Relaxed structures from a DFT study of the etch step (*N)2(*NH)SiF + H2O(g) → (*N)2SiF(OH)···*NH2 (H2O adding across the Si-N back bond (to *NH); biaxially strained by -4%) on β-Si3N4(0001) with 6.0 NH2 and 6.0 NH per nm²

They can include metastable forms, forms that only their symmetry keeps from distorting, and reference structures, such as a clean host or a free molecule. Many lattices were held, and may come from another functional. Learned potentials proposed many of the starting structures, and made any amorphous part.

A slab (1 F, 43 H, 68 N and 45 Si atoms), relaxed in r2SCAN+rVV10 with the first 60 atoms held:
157
Lattice="12.6318 0 0 -6.3159 10.9395 0 0 0 22.5" pbc="T T F"
H 10.47 0.937 6
H 6.585 1.306 6
H 1.892 1.403 6
H 4.155 4.584 6
H 0.269 4.953 6
H 8.208 5.05 6
H -2.161 8.23 6
H 6.585 8.599 6
H 1.893 8.696 6
H 4.364 1.791 6.36
H -0.631 2.618 6.36
H 8.898 2.885 6.359
H -1.951 5.438 6.36
H 5.685 6.264 6.36
H 2.582 6.531 6.359
H 4.364 9.084 6.36
H -0.631 9.911 6.36
H -3.734 10.178 6.359
N 8.421 0 7.197
Si 10.067 0.204 7.197
Si 7.422 1.323 7.197
Si 1.459 2.119 7.197
N -0.195 2.296 7.197
N 4.425 2.329 7.197
N 8.402 2.667 7.197
N 2.105 3.647 7.197
Si 3.751 3.85 7.197
Si 1.106 4.97 7.197
Si 7.775 5.766 7.197
N 6.121 5.943 7.197
N -1.891 5.976 7.197
N 2.086 6.314 7.197
N -4.211 7.293 7.197
Si -2.565 7.497 7.197
Si 7.422 8.616 7.197
Si 1.459 9.412 7.197
N -0.195 9.589 7.197
N 4.425 9.622 7.197
N -4.229 9.96 7.197
N 4.211 0 8.649
N 10.545 0.979 8.649
N 1.891 1.317 8.649
N 6.511 1.35 8.649
Si 4.857 1.527 8.649
Si -1.106 2.323 8.649
Si 8.881 3.443 8.649
N -2.105 3.647 8.649
N 4.229 4.626 8.649
N 0.195 4.997 8.649
N 8.207 4.964 8.649
Si -1.459 5.174 8.649
Si 5.21 5.97 8.649
Si 2.565 7.089 8.649
N 4.211 7.293 8.649
N -2.086 8.272 8.649
N 1.891 8.61 8.649
N 6.511 8.643 8.649
Si 4.857 8.82 8.649
Si -1.106 9.616 8.649
Si -3.751 10.735 8.649
N 8.421 0.002 10.145
Si 10.091 0.218 10.135
Si 7.399 1.339 10.134
Si 1.46 2.099 10.12
N -0.225 2.282 10.122
N 4.451 2.311 10.118
N 8.409 2.701 10.121
N 2.104 3.652 10.139
Si 3.774 3.866 10.134
Si 1.08 4.988 10.134
Si 7.775 5.737 10.134
N 6.09 5.924 10.119
N -1.864 5.955 10.119
N 2.088 6.351 10.12
N -4.211 7.291 10.14
Si -2.542 7.51 10.134
Si 7.397 8.626 10.133
Si 1.459 9.387 10.134
N -0.226 9.577 10.119
N 4.452 9.603 10.118
N -4.23 9.993 10.118
N 10.54 0.944 11.625
N 1.884 1.35 11.599
N 6.542 1.363 11.623
Si 4.861 1.551 11.602
Si -1.081 2.299 11.613
Si 8.859 3.436 11.608
N 4.222 4.589 11.625
N 0.228 5.01 11.623
N 8.185 4.988 11.623
Si -1.454 5.205 11.61
Si 5.231 5.949 11.607
Si 2.537 7.086 11.607
N -2.1 8.24 11.62
N 1.866 8.638 11.622
N 6.543 8.641 11.618
Si 4.864 8.846 11.604
Si -1.087 9.594 11.606
Si -3.78 10.722 11.605
N -2.098 3.645 11.708
N 4.21 7.291 11.694
N -2.107 10.938 11.698
N 4.423 2.349 13.037
N 8.377 2.67 13.043
N 6.129 5.913 13.046
N -1.878 6.008 13.042
N 2.056 6.328 13.047
N -0.183 9.562 13.04
N 4.439 9.643 13.039
N -4.288 9.975 13.035
Si 10.094 0.251 13.141
Si 7.367 1.323 13.137
Si 1.5 2.103 13.08
N -0.17 2.255 13.056
Si 3.779 3.906 13.144
Si 1.044 4.984 13.141
Si 7.805 5.72 13.139
Si -2.546 7.558 13.142
Si 7.356 8.62 13.141
Si 1.489 9.364 13.142
N 8.419 0.001 13.329
N 2.103 3.66 13.314
N 8.415 7.297 13.325
H 9.135 2.677 13.724
H -0.546 2.923 13.728
H -2.246 5.348 13.725
H 2.81 6.339 13.731
H 5.75 6.575 13.722
H 4.094 8.981 13.73
H -0.592 10.182 13.735
H 4.196 1.687 13.769
H -3.634 10.113 13.798
F 1.994 1.299 14.384
N 10.499 1.125 14.581
N 6.404 1.255 14.582
N 4.176 4.761 14.593
N 0.089 4.872 14.579
N 8.363 4.935 14.58
N -2.131 8.422 14.584
N 6.394 8.518 14.581
N 2.037 8.585 14.587
H 11.469 1.247 14.829
H 8.01 4.022 14.821
H 5.142 4.932 14.828
H -0.528 5.626 14.837
H 1.682 7.676 14.84
H -1.162 8.527 14.841
H 5.832 9.319 14.83
H 5.872 2.069 14.851
H 9.947 0.833 15.378
H 6.93 0.892 15.368
H 3.642 4.44 15.391
H 0.608 4.515 15.371
H 8.372 5.556 15.38
H -2.7 8.156 15.378
H 6.949 8.212 15.371
H 2.078 9.209 15.383

A slab (1 F, 43 H, 68 N and 45 Si atoms), relaxed in r2SCAN+rVV10 with the first 60 atoms held:
157
Lattice="12.6318 0 0 -6.3159 10.9395 0 0 0 25" pbc="T T F"
H 10.47 0.937 6
H 6.585 1.306 6
H 1.892 1.403 6
H 4.155 4.584 6
H 0.269 4.953 6
H 8.208 5.05 6
H -2.161 8.23 6
H 6.585 8.599 6
H 1.893 8.696 6
H 4.364 1.791 6.36
H -0.631 2.618 6.36
H 8.898 2.885 6.359
H -1.951 5.438 6.36
H 5.685 6.264 6.36
H 2.582 6.531 6.359
H 4.364 9.084 6.36
H -0.631 9.911 6.36
H -3.734 10.178 6.359
N 8.421 0 7.197
Si 10.067 0.204 7.197
Si 7.422 1.323 7.197
Si 1.459 2.119 7.197
N -0.195 2.296 7.197
N 4.425 2.329 7.197
N 8.402 2.667 7.197
N 2.105 3.647 7.197
Si 3.751 3.85 7.197
Si 1.106 4.97 7.197
Si 7.775 5.766 7.197
N 6.121 5.943 7.197
N -1.891 5.976 7.197
N 2.086 6.314 7.197
N -4.211 7.293 7.197
Si -2.565 7.497 7.197
Si 7.422 8.616 7.197
Si 1.459 9.412 7.197
N -0.195 9.589 7.197
N 4.425 9.622 7.197
N -4.229 9.96 7.197
N 4.211 0 8.649
N 10.545 0.979 8.649
N 1.891 1.317 8.649
N 6.511 1.35 8.649
Si 4.857 1.527 8.649
Si -1.106 2.323 8.649
Si 8.881 3.443 8.649
N -2.105 3.647 8.649
N 4.229 4.626 8.649
N 0.195 4.997 8.649
N 8.207 4.964 8.649
Si -1.459 5.174 8.649
Si 5.21 5.97 8.649
Si 2.565 7.089 8.649
N 4.211 7.293 8.649
N -2.086 8.272 8.649
N 1.891 8.61 8.649
N 6.511 8.643 8.649
Si 4.857 8.82 8.649
Si -1.106 9.616 8.649
Si -3.751 10.735 8.649
N 8.422 0.002 10.145
Si 10.091 0.218 10.135
Si 7.398 1.339 10.134
Si 1.461 2.098 10.12
N -0.225 2.282 10.122
N 4.451 2.31 10.119
N 8.409 2.701 10.12
N 2.105 3.652 10.138
Si 3.775 3.866 10.133
Si 1.081 4.987 10.133
Si 7.775 5.737 10.134
N 6.09 5.925 10.119
N -1.865 5.955 10.119
N 2.089 6.35 10.12
N 8.421 7.291 10.14
Si -2.542 7.51 10.133
Si 7.397 8.626 10.133
Si 1.46 9.387 10.133
N -0.226 9.577 10.119
N 4.451 9.603 10.118
N -4.229 9.992 10.119
N 10.54 0.944 11.625
N 1.886 1.349 11.598
N 6.542 1.362 11.622
Si 4.861 1.551 11.603
Si -1.081 2.299 11.614
Si 8.859 3.434 11.608
N 4.223 4.589 11.624
N 0.227 5.009 11.621
N 8.185 4.986 11.622
Si -1.455 5.204 11.608
Si 5.232 5.95 11.607
Si 2.537 7.085 11.606
N -2.098 8.241 11.619
N 1.867 8.638 11.621
N 6.543 8.641 11.617
Si 4.864 8.846 11.604
Si -1.086 9.595 11.606
Si -3.78 10.721 11.606
N -2.098 3.644 11.709
N 4.21 7.291 11.697
N -2.107 10.937 11.701
N 4.423 2.351 13.038
N 8.378 2.668 13.043
N 6.131 5.913 13.046
N -1.878 6.008 13.041
N 2.055 6.326 13.045
N -0.181 9.562 13.04
N 4.439 9.643 13.038
N -4.288 9.975 13.036
Si 10.094 0.251 13.141
Si 7.367 1.321 13.137
Si 1.501 2.103 13.078
N -0.169 2.254 13.056
Si 3.778 3.907 13.144
Si 1.043 4.983 13.139
Si 7.806 5.719 13.138
Si -2.545 7.558 13.141
Si 7.355 8.619 13.141
Si 1.491 9.363 13.141
N 8.42 0 13.329
N 2.103 3.66 13.312
N 8.415 7.297 13.324
H 9.137 2.673 13.722
H -0.544 2.924 13.727
H -2.249 5.348 13.722
H 2.81 6.338 13.729
H 5.752 6.576 13.721
H 4.093 8.98 13.729
H -0.591 10.182 13.735
H 4.197 1.689 13.77
H -3.633 10.109 13.798
F 1.998 1.298 14.38
N 10.5 1.125 14.581
N 6.404 1.255 14.581
N 4.176 4.766 14.59
N 0.087 4.87 14.576
N 8.368 4.935 14.578
N -2.131 8.42 14.584
N 6.391 8.514 14.579
N 2.042 8.58 14.584
H 11.47 1.247 14.828
H 5.874 2.072 14.849
H 8.018 4.02 14.817
H 5.141 4.936 14.826
H -0.534 5.621 14.832
H 1.68 7.673 14.834
H -1.162 8.526 14.842
H 5.831 9.317 14.829
H 9.95 0.828 15.378
H 6.929 0.894 15.368
H 0.604 4.513 15.369
H 3.637 4.454 15.388
H 8.373 5.555 15.378
H -2.7 8.15 15.377
H 6.946 8.208 15.369
H 2.08 9.202 15.381

A slab (1 F, 45 H, 68 N, 1 O and 45 Si atoms), relaxed in r2SCAN+rVV10 with the first 60 atoms held:
160
Lattice="12.6318 0 0 -6.3159 10.9395 0 0 0 25" pbc="T T F"
H 10.47 0.937 6
H 6.585 1.306 6
H 1.892 1.403 6
H 4.155 4.584 6
H 0.269 4.953 6
H 8.208 5.05 6
H -2.161 8.23 6
H 6.585 8.599 6
H 1.893 8.696 6
H 4.364 1.791 6.36
H -0.631 2.618 6.36
H 8.898 2.885 6.359
H -1.951 5.438 6.36
H 5.685 6.264 6.36
H 2.582 6.531 6.359
H 4.364 9.084 6.36
H -0.631 9.911 6.36
H -3.734 10.178 6.359
N 8.421 0 7.197
Si 10.067 0.204 7.197
Si 7.422 1.323 7.197
Si 1.459 2.119 7.197
N -0.195 2.296 7.197
N 4.425 2.329 7.197
N 8.402 2.667 7.197
N 2.105 3.647 7.197
Si 3.751 3.85 7.197
Si 1.106 4.97 7.197
Si 7.775 5.766 7.197
N 6.121 5.943 7.197
N -1.891 5.976 7.197
N 2.086 6.314 7.197
N -4.211 7.293 7.197
Si -2.565 7.497 7.197
Si 7.422 8.616 7.197
Si 1.459 9.412 7.197
N -0.195 9.589 7.197
N 4.425 9.622 7.197
N -4.229 9.96 7.197
N 4.211 0 8.649
N 10.545 0.979 8.649
N 1.891 1.317 8.649
N 6.511 1.35 8.649
Si 4.857 1.527 8.649
Si -1.106 2.323 8.649
Si 8.881 3.443 8.649
N -2.105 3.647 8.649
N 4.229 4.626 8.649
N 0.195 4.997 8.649
N 8.207 4.964 8.649
Si -1.459 5.174 8.649
Si 5.21 5.97 8.649
Si 2.565 7.089 8.649
N 4.211 7.293 8.649
N -2.086 8.272 8.649
N 1.891 8.61 8.649
N 6.511 8.643 8.649
Si 4.857 8.82 8.649
Si -1.106 9.616 8.649
Si -3.751 10.735 8.649
N 8.424 0.002 10.143
Si 10.093 0.219 10.136
Si 7.398 1.335 10.133
Si 1.459 2.097 10.119
N -0.227 2.285 10.123
N 4.45 2.31 10.12
N 8.408 2.699 10.119
N 2.104 3.65 10.141
Si 3.775 3.866 10.134
Si 1.082 4.988 10.133
Si 7.774 5.74 10.131
N 6.089 5.926 10.119
N -1.864 5.954 10.12
N 2.09 6.35 10.121
N -4.21 7.291 10.134
Si -2.543 7.51 10.133
Si 7.397 8.625 10.133
Si 1.461 9.387 10.134
N -0.225 9.578 10.119
N 4.454 9.605 10.12
N -4.228 9.991 10.118
N 10.539 0.949 11.628
N 1.881 1.342 11.596
N 6.54 1.352 11.619
Si 4.859 1.547 11.602
Si -1.083 2.303 11.614
Si 8.856 3.436 11.601
N 4.22 4.593 11.624
N 0.228 5.008 11.622
N 8.19 4.99 11.616
Si -1.454 5.208 11.611
Si 5.232 5.952 11.609
Si 2.541 7.088 11.607
N -2.1 8.241 11.618
N 1.87 8.639 11.621
N 6.544 8.635 11.616
Si 4.867 8.852 11.609
Si -1.084 9.592 11.607
Si -3.782 10.714 11.609
N -2.101 3.648 11.721
N 4.213 7.296 11.703
N -2.109 10.933 11.707
N 4.424 2.352 13.034
N 8.354 2.67 13.03
N 6.131 5.906 13.048
N -1.868 6.013 13.047
N 2.052 6.333 13.048
N -0.179 9.547 13.04
N 4.46 9.664 13.042
N -4.297 9.975 13.043
Si 10.088 0.256 13.149
Si 7.36 1.311 13.136
Si 1.504 2.107 13.068
N -0.17 2.272 13.063
Si 3.783 3.908 13.145
Si 1.049 4.987 13.137
Si 7.807 5.72 13.131
Si -2.543 7.561 13.142
Si 7.351 8.611 13.144
Si 1.493 9.354 13.147
N 2.105 3.661 13.308
N 8.419 7.293 13.308
N 2.1 10.934 13.323
H 9.07 2.767 13.74
H -0.474 3.037 13.673
H -2.24 5.354 13.728
H 2.803 6.352 13.736
H 5.76 6.58 13.719
H -0.597 10.151 13.743
H 4.219 1.693 13.775
H 4.175 9.003 13.76
H -3.62 10.085 13.791
F 2.007 1.3 14.375
N 10.495 1.052 14.635
N 6.409 1.251 14.584
N 0.087 4.848 14.571
N 4.171 4.758 14.596
N 8.365 4.926 14.575
N -2.148 8.431 14.583
N 6.388 8.473 14.576
N 2.045 8.588 14.589
H 11.239 1.727 14.695
H 7.924 4.057 14.839
H 5.131 4.948 14.835
H -0.529 5.599 14.841
H 5.883 2.061 14.875
H 1.706 7.686 14.878
H -1.187 8.534 14.869
H 5.924 9.307 14.91
H 9.724 1.271 15.249
H 6.952 8.114 15.338
H 6.897 0.828 15.363
H 3.639 4.431 15.393
H 0.604 4.478 15.36
H 8.4 5.565 15.361
H -2.755 8.222 15.365
H 2.215 9.21 15.367
H 0.802 0.414 15.761
H 11.925 0.305 15.893
O 0.116 0.144 16.385

A slab (1 F, 45 H, 68 N, 1 O and 45 Si atoms), relaxed in r2SCAN+rVV10 with the first 60 atoms held:
160
Lattice="12.6318 0 0 -6.3159 10.9395 0 0 0 25" pbc="T T F"
H 10.47 0.937 6
H 6.585 1.306 6
H 1.892 1.403 6
H 4.155 4.584 6
H 0.269 4.953 6
H 8.208 5.05 6
H -2.161 8.23 6
H 6.585 8.599 6
H 1.893 8.696 6
H 4.364 1.791 6.36
H -0.631 2.618 6.36
H 8.898 2.885 6.359
H -1.951 5.438 6.36
H 5.685 6.264 6.36
H 2.582 6.531 6.359
H 4.364 9.084 6.36
H -0.631 9.911 6.36
H -3.734 10.178 6.359
N 8.421 0 7.197
Si 10.067 0.204 7.197
Si 7.422 1.323 7.197
Si 1.459 2.119 7.197
N -0.195 2.296 7.197
N 4.425 2.329 7.197
N 8.402 2.667 7.197
N 2.105 3.647 7.197
Si 3.751 3.85 7.197
Si 1.106 4.97 7.197
Si 7.775 5.766 7.197
N 6.121 5.943 7.197
N -1.891 5.976 7.197
N 2.086 6.314 7.197
N -4.211 7.293 7.197
Si -2.565 7.497 7.197
Si 7.422 8.616 7.197
Si 1.459 9.412 7.197
N -0.195 9.589 7.197
N 4.425 9.622 7.197
N -4.229 9.96 7.197
N 4.211 0 8.649
N 10.545 0.979 8.649
N 1.891 1.317 8.649
N 6.511 1.35 8.649
Si 4.857 1.527 8.649
Si -1.106 2.323 8.649
Si 8.881 3.443 8.649
N -2.105 3.647 8.649
N 4.229 4.626 8.649
N 0.195 4.997 8.649
N 8.207 4.964 8.649
Si -1.459 5.174 8.649
Si 5.21 5.97 8.649
Si 2.565 7.089 8.649
N 4.211 7.293 8.649
N -2.086 8.272 8.649
N 1.891 8.61 8.649
N 6.511 8.643 8.649
Si 4.857 8.82 8.649
Si -1.106 9.616 8.649
Si -3.751 10.735 8.649
N 8.421 0.002 10.146
Si 10.091 0.218 10.135
Si 7.399 1.339 10.134
Si 1.46 2.099 10.117
N -0.226 2.281 10.122
N 4.45 2.311 10.118
N 8.409 2.702 10.121
N 2.104 3.652 10.139
Si 3.775 3.867 10.135
Si 1.08 4.989 10.136
Si 7.775 5.737 10.134
N 6.09 5.927 10.119
N -1.864 5.955 10.119
N 2.089 6.351 10.12
N 8.421 7.291 10.141
Si -2.542 7.51 10.133
Si 7.397 8.626 10.134
Si 1.46 9.386 10.134
N -0.225 9.577 10.118
N 4.452 9.603 10.118
N -4.228 9.991 10.118
N 10.539 0.943 11.625
N 1.884 1.344 11.593
N 6.542 1.363 11.622
Si 4.86 1.552 11.601
Si -1.084 2.3 11.613
Si 8.858 3.437 11.609
N 4.224 4.589 11.625
N 0.228 5.011 11.625
N 8.184 4.988 11.622
Si -1.453 5.205 11.61
Si 5.231 5.95 11.607
Si 2.538 7.085 11.608
N -2.098 8.242 11.619
N 1.865 8.637 11.623
N 6.544 8.65 11.619
Si 4.864 8.847 11.605
Si -1.085 9.595 11.605
Si -3.777 10.718 11.605
N -2.099 3.646 11.709
N 4.211 7.293 11.694
N -2.106 10.937 11.699
N 4.416 2.35 13.033
N 8.38 2.668 13.043
N 6.133 5.92 13.043
N -1.88 6.008 13.041
N 2.06 6.325 13.047
N -0.183 9.566 13.04
N 4.437 9.643 13.04
N -4.285 9.983 13.042
Si 10.092 0.251 13.142
Si 7.367 1.323 13.136
Si 1.498 2.111 13.057
N -0.171 2.255 13.055
Si 3.782 3.912 13.15
Si 1.041 4.987 13.149
Si 7.806 5.724 13.138
Si -2.543 7.558 13.141
Si 7.357 8.624 13.143
Si 1.489 9.362 13.143
N 8.418 0 13.333
N 2.103 3.66 13.306
N -4.215 7.302 13.325
H 9.14 2.672 13.721
H -0.531 2.94 13.721
H -2.245 5.348 13.726
H 2.816 6.329 13.73
H 5.747 6.575 13.722
H 4.087 8.98 13.728
H -0.593 10.187 13.734
H 4.232 1.689 13.777
H -3.605 10.085 13.789
F 1.983 1.314 14.393
N 10.495 1.13 14.579
N 6.4 1.266 14.581
N 4.171 4.762 14.594
N 0.096 4.864 14.584
N 8.367 4.937 14.577
N -2.13 8.424 14.584
N 6.393 8.521 14.581
N 2.038 8.58 14.586
H 11.462 1.275 14.823
H 8.015 4.022 14.811
H 5.133 4.944 14.833
H -0.533 5.609 14.839
H 1.692 7.667 14.834
H -1.157 8.522 14.835
H 5.825 9.317 14.829
H 5.892 2.096 14.852
H 9.945 0.845 15.379
H 6.924 0.898 15.365
H 0.623 4.512 15.378
H 3.62 4.466 15.394
H 8.368 5.554 15.379
H -2.686 8.128 15.377
H 6.944 8.211 15.372
H 2.076 9.2 15.385
H 2.095 2.608 15.776
O 2.1 3.277 16.479
H 2.052 2.776 17.298

A slab (1 F, 45 H, 68 N, 1 O and 45 Si atoms), relaxed in r2SCAN+rVV10 with the first 60 atoms held:
160
Lattice="12.6318 0 0 -6.3159 10.9395 0 0 0 25" pbc="T T F"
H 10.47 0.937 6
H 6.585 1.306 6
H 1.892 1.403 6
H 4.155 4.584 6
H 0.269 4.953 6
H 8.208 5.05 6
H -2.161 8.23 6
H 6.585 8.599 6
H 1.893 8.696 6
H 4.364 1.791 6.36
H -0.631 2.618 6.36
H 8.898 2.885 6.359
H -1.951 5.438 6.36
H 5.685 6.264 6.36
H 2.582 6.531 6.359
H 4.364 9.084 6.36
H -0.631 9.911 6.36
H -3.734 10.178 6.359
N 8.421 0 7.197
Si 10.067 0.204 7.197
Si 7.422 1.323 7.197
Si 1.459 2.119 7.197
N -0.195 2.296 7.197
N 4.425 2.329 7.197
N 8.402 2.667 7.197
N 2.105 3.647 7.197
Si 3.751 3.85 7.197
Si 1.106 4.97 7.197
Si 7.775 5.766 7.197
N 6.121 5.943 7.197
N -1.891 5.976 7.197
N 2.086 6.314 7.197
N -4.211 7.293 7.197
Si -2.565 7.497 7.197
Si 7.422 8.616 7.197
Si 1.459 9.412 7.197
N -0.195 9.589 7.197
N 4.425 9.622 7.197
N -4.229 9.96 7.197
N 4.211 0 8.649
N 10.545 0.979 8.649
N 1.891 1.317 8.649
N 6.511 1.35 8.649
Si 4.857 1.527 8.649
Si -1.106 2.323 8.649
Si 8.881 3.443 8.649
N -2.105 3.647 8.649
N 4.229 4.626 8.649
N 0.195 4.997 8.649
N 8.207 4.964 8.649
Si -1.459 5.174 8.649
Si 5.21 5.97 8.649
Si 2.565 7.089 8.649
N 4.211 7.293 8.649
N -2.086 8.272 8.649
N 1.891 8.61 8.649
N 6.511 8.643 8.649
Si 4.857 8.82 8.649
Si -1.106 9.616 8.649
Si -3.751 10.735 8.649
N 8.42 0.002 10.147
Si 10.09 0.218 10.134
Si 7.398 1.34 10.134
Si 1.46 2.097 10.12
N -0.225 2.281 10.122
N 4.448 2.309 10.119
N 8.41 2.701 10.12
N 2.105 3.65 10.141
Si 3.775 3.866 10.134
Si 1.082 4.987 10.134
Si 7.776 5.738 10.134
N 6.09 5.926 10.119
N -1.864 5.955 10.117
N 2.09 6.349 10.12
N -4.211 7.293 10.139
Si -2.541 7.511 10.138
Si 7.397 8.627 10.133
Si 1.458 9.387 10.134
N -0.227 9.578 10.119
N 4.449 9.602 10.117
N -4.228 9.993 10.118
N 10.542 0.942 11.625
N 1.877 1.343 11.602
N 6.541 1.367 11.622
Si 4.859 1.55 11.602
Si -1.084 2.3 11.612
Si 8.858 3.438 11.608
N 4.224 4.587 11.626
N 0.229 5.006 11.621
N 8.186 4.988 11.62
Si -1.453 5.204 11.606
Si 5.235 5.948 11.61
Si 2.541 7.085 11.605
N -2.095 8.235 11.626
N 1.866 8.636 11.621
N 6.542 8.659 11.618
Si 4.862 8.848 11.604
Si -1.087 9.59 11.607
Si -3.779 10.719 11.605
N -2.098 3.644 11.705
N 4.214 7.291 11.696
N -2.107 10.935 11.703
N 4.413 2.347 13.036
N 8.377 2.673 13.043
N 6.135 5.909 13.048
N -1.867 6.005 13.037
N 2.06 6.325 13.043
N -0.178 9.577 13.038
N 4.428 9.641 13.037
N -4.272 9.974 13.047
Si 10.093 0.253 13.142
Si 7.368 1.326 13.133
Si 1.494 2.112 13.072
N -0.175 2.258 13.058
Si 3.778 3.908 13.146
Si 1.04 4.988 13.142
Si 7.812 5.721 13.14
Si 7.357 8.614 13.138
Si 1.492 9.366 13.139
Si -2.539 7.547 13.161
N 8.419 0.005 13.331
N 2.101 3.662 13.317
N -4.214 7.3 13.305
H 9.131 2.688 13.727
H -0.548 2.932 13.725
H -2.218 5.347 13.731
H 2.81 6.344 13.731
H 5.765 6.58 13.722
H 4.071 8.977 13.723
H -3.535 10.025 13.742
H -0.569 10.223 13.719
H 4.2 1.686 13.772
F 1.975 1.308 14.397
N 10.498 1.125 14.583
N 6.4 1.263 14.581
N 4.178 4.76 14.592
N 0.088 4.881 14.581
N 8.383 4.949 14.577
N -2.111 8.306 14.632
N 6.386 8.505 14.567
N 2.041 8.581 14.582
H 11.467 1.255 14.829
H 5.885 2.095 14.833
H 5.138 4.954 14.83
H -0.523 5.64 14.844
H 1.662 7.68 14.831
H -1.184 8.637 14.834
H 5.787 9.286 14.79
H 8.031 4.047 14.855
H -2.81 8.627 15.288
H 9.953 0.823 15.38
H 6.962 0.948 15.364
H 0.61 4.526 15.372
H 3.629 4.477 15.393
H 8.474 5.585 15.359
H 6.96 8.273 15.371
H 2.067 9.205 15.378
H -4.554 10.584 15.523
O -4.242 10.075 16.285
H -3.76 10.724 16.808

A slab (1 F, 45 H, 68 N, 1 O and 45 Si atoms), relaxed in r2SCAN+rVV10 with the first 60 atoms held:
160
Lattice="12.6318 0 0 -6.3159 10.9395 0 0 0 25" pbc="T T F"
H 10.47 0.937 6
H 6.585 1.306 6
H 1.892 1.403 6
H 4.155 4.584 6
H 0.269 4.953 6
H 8.208 5.05 6
H -2.161 8.23 6
H 6.585 8.599 6
H 1.893 8.696 6
H 4.364 1.791 6.36
H -0.631 2.618 6.36
H 8.898 2.885 6.359
H -1.951 5.438 6.36
H 5.685 6.264 6.36
H 2.582 6.531 6.359
H 4.364 9.084 6.36
H -0.631 9.911 6.36
H -3.734 10.178 6.359
N 8.421 0 7.197
Si 10.067 0.204 7.197
Si 7.422 1.323 7.197
Si 1.459 2.119 7.197
N -0.195 2.296 7.197
N 4.425 2.329 7.197
N 8.402 2.667 7.197
N 2.105 3.647 7.197
Si 3.751 3.85 7.197
Si 1.106 4.97 7.197
Si 7.775 5.766 7.197
N 6.121 5.943 7.197
N -1.891 5.976 7.197
N 2.086 6.314 7.197
N -4.211 7.293 7.197
Si -2.565 7.497 7.197
Si 7.422 8.616 7.197
Si 1.459 9.412 7.197
N -0.195 9.589 7.197
N 4.425 9.622 7.197
N -4.229 9.96 7.197
N 4.211 0 8.649
N 10.545 0.979 8.649
N 1.891 1.317 8.649
N 6.511 1.35 8.649
Si 4.857 1.527 8.649
Si -1.106 2.323 8.649
Si 8.881 3.443 8.649
N -2.105 3.647 8.649
N 4.229 4.626 8.649
N 0.195 4.997 8.649
N 8.207 4.964 8.649
Si -1.459 5.174 8.649
Si 5.21 5.97 8.649
Si 2.565 7.089 8.649
N 4.211 7.293 8.649
N -2.086 8.272 8.649
N 1.891 8.61 8.649
N 6.511 8.643 8.649
Si 4.857 8.82 8.649
Si -1.106 9.616 8.649
Si -3.751 10.735 8.649
N 8.422 0.003 10.14
Si 10.091 0.219 10.136
Si 7.399 1.339 10.133
Si 1.461 2.1 10.116
N -0.225 2.279 10.124
N 4.451 2.312 10.117
N 8.411 2.702 10.122
N 2.103 3.653 10.133
Si 3.772 3.866 10.13
Si 1.08 4.988 10.134
Si 7.779 5.737 10.134
N 6.093 5.927 10.117
N -1.866 5.954 10.12
N 2.088 6.35 10.119
N 8.419 7.293 10.14
Si -2.544 7.51 10.134
Si 7.394 8.628 10.136
Si 1.459 9.388 10.132
N -0.227 9.578 10.12
N 4.45 9.602 10.119
N -4.231 9.994 10.12
N 10.539 0.941 11.628
N 1.901 1.356 11.59
N 6.541 1.363 11.619
Si 4.86 1.554 11.602
Si -1.075 2.291 11.621
Si 8.864 3.433 11.611
N 4.215 4.596 11.617
N 0.228 5.006 11.621
N 8.195 4.989 11.621
Si -1.453 5.203 11.611
Si 5.231 5.95 11.599
Si 2.534 7.084 11.606
N -2.103 8.244 11.619
N 1.866 8.637 11.618
N 6.538 8.647 11.623
Si 4.859 8.848 11.608
Si -1.088 9.595 11.607
Si -3.781 10.722 11.608
N 4.208 0 11.708
N -2.092 3.64 11.72
N 4.209 7.291 11.704
N 4.436 2.365 13.035
N 8.373 2.673 13.047
N 6.14 5.896 13.031
N -1.867 6.016 13.041
N 2.045 6.332 13.046
N -0.188 9.552 13.044
N 4.421 9.633 13.05
N -4.304 9.985 13.04
Si 7.364 1.324 13.134
Si 1.516 2.113 13.063
N -0.153 2.217 13.058
Si 3.781 3.916 13.138
Si 1.034 4.985 13.145
Si 7.817 5.72 13.138
Si -2.54 7.562 13.145
Si 7.356 8.616 13.149
Si 1.483 9.367 13.133
Si 10.092 0.257 13.151
N 8.414 0.001 13.31
N 2.106 3.671 13.306
N -4.213 7.299 13.319
H 9.135 2.677 13.725
H -2.215 5.354 13.733
H 2.795 6.349 13.733
H 5.705 6.487 13.731
H 3.945 8.98 13.675
H -0.594 10.177 13.736
H 4.219 1.706 13.771
H -0.577 2.792 13.782
H -3.637 10.105 13.795
F 2.086 1.324 14.358
N 10.488 1.128 14.59
N 6.404 1.247 14.579
N 4.185 4.774 14.589
N 0.093 4.873 14.585
N 8.364 4.948 14.584
N -2.147 8.427 14.587
N 2.058 8.59 14.575
N 6.469 8.582 14.635
H 5.537 8.952 14.713
H 8.049 4.029 14.848
H 5.157 4.852 14.85
H 1.688 7.689 14.837
H 5.881 2.063 14.864
H -0.52 5.62 14.868
H -1.19 8.551 14.875
H 11.426 1.035 14.972
H 9.831 0.895 15.327
H 6.647 7.815 15.266
H 6.925 0.868 15.36
H 0.578 4.456 15.368
H 3.62 4.468 15.373
H 8.479 5.565 15.376
H -2.76 8.232 15.367
H 2.101 9.219 15.367
H -5.904 10.241 15.721
H 1.045 0.671 15.808
O 0.351 0.141 16.217
